Relaxed crystal structures

In3SeBr7 (P3m1), relaxed in r2SCAN+rVV10:
{"group": "P3m1", "cell": {"a": 7.76, "c": 6.273}, "sites": [["In", "3d", 0.1585, 0.8415, 0], ["Se", "1a", 0, 0, 0.2464], ["Br", "1b", "1/3", "2/3", 0.7459], ["Br", "3d", 0.4974, 0.5026, 0.23], ["Br", "3d", 0.8347, 0.1653, 0.7394]]}

Cs3InBr6 (P21/c), relaxed in r2SCAN+rVV10:
{"group": "P2_1/n", "cell": {"a": 7.832, "b": 8.797, "c": 11.814, "beta": 90.54}, "sites": [["In", "2a", 0, 0, 0], ["Cs", "2d", 0, 0, 0.5], ["Cs", "4e", 0.5369, 0.9167, 0.2557], ["Br", "4e", 0.0932, 0.028, 0.2178], ["Br", "4e", 0.7091, 0.1525, 0.0396], ["Br", "4e", 0.1498, 0.2687, 0.9497]]}

Ba2InBr5 (I4/mcm), relaxed in r2SCAN+rVV10:
{"group": "I4/mcm", "cell": {"a": 8.911, "c": 13.667}, "sites": [["In", "4a", 0, 0, 0.25], ["Ba", "8h", 0.1553, 0.6553, 0], ["Br", "4c", 0, 0, 0], ["Br", "16l", 0.1482, 0.6482, 0.3558]]}

Cs2LuInBr6 (P21/c), relaxed in r2SCAN+rVV10:
{"group": "P2_1/n", "cell": {"a": 7.81, "b": 8.41, "c": 11.645, "beta": 90.9}, "sites": [["Lu", "2a", 0, 0, 0], ["In", "2d", 0, 0, 0.5], ["Cs", "4e", 0.528, 0.9306, 0.2528], ["Br", "4e", 0.0655, 0.0061, 0.2315], ["Br", "4e", 0.707, 0.1727, 0.0316], ["Br", "4e", 0.1742, 0.2792, 0.97]]}

CsInBr4 (I-4), relaxed in r2SCAN+rVV10:
{"group": "I-4", "cell": {"a": 8.845, "c": 5.533}, "sites": [["Cs", "2a", 0, 0, 0], ["In", "2c", 0, 0.5, 0.25], ["Br", "8g", 0.2097, 0.3861, 0.0016]]}

InAlBr4 (I41/a), relaxed in r2SCAN+rVV10:
{"group": "I4_1/a", "origin": 2, "cell": {"a": 6.928, "c": 16.33}, "sites": [["Al", "4a", 0, 0.25, 0.125], ["In", "4b", 0, 0.25, 0.625], ["Br", "16f", 0.1351, 0.0069, 0.2038]]}

CsInBr4 (I-4), relaxed in r2SCAN:
{"group": "I-4", "cell": {"a": 8.966, "c": 5.786}, "sites": [["Cs", "2a", 0, 0, 0], ["In", "2c", 0, 0.5, 0.25], ["Br", "8g", 0.2056, 0.3845, 0.012]]}

CsInBr4 (P4/n), relaxed in r2SCAN+rVV10:
{"group": "P4/n", "origin": 1, "cell": {"a": 8.826, "c": 5.488}, "sites": [["In", "2a", 0, 0, 0], ["Cs", "2c", 0, 0.5, 0.7576], ["Br", "8g", 0.2095, 0.8882, 0.7441]]}

CsInBr4 (Cmc21), relaxed in r2SCAN+rVV10:
{"group": "Cmc2_1", "cell": {"a": 5.556, "b": 20.196, "c": 7.735}, "sites": [["Cs", "4a", 0.5, 0.4027, 0.463], ["In", "4a", 0, 0.3806, 0.0056], ["Br", "4a", 0, 0.3279, 0.7122], ["Br", "4a", 0, 0.2985, 0.2493], ["Br", "4a", 0, 0.4925, 0.1614], ["Br", "4a", 0.5, 0.4025, -0.033]]}

CsInBr4 (Ama2), relaxed in r2SCAN+rVV10:
{"group": "Ama2", "cell": {"a": 7.715, "b": 18.128, "c": 6.406}, "sites": [["Cs", "4b", 0.25, 0.1275, 0], ["In", "4b", 0.25, 0.3838, 0.1035], ["Br", "4b", 0.25, 0.0159, 0.49], ["Br", "4b", 0.25, 0.3993, 0.4993], ["Br", "8c", 0.0096, 0.1925, 0.5035]]}
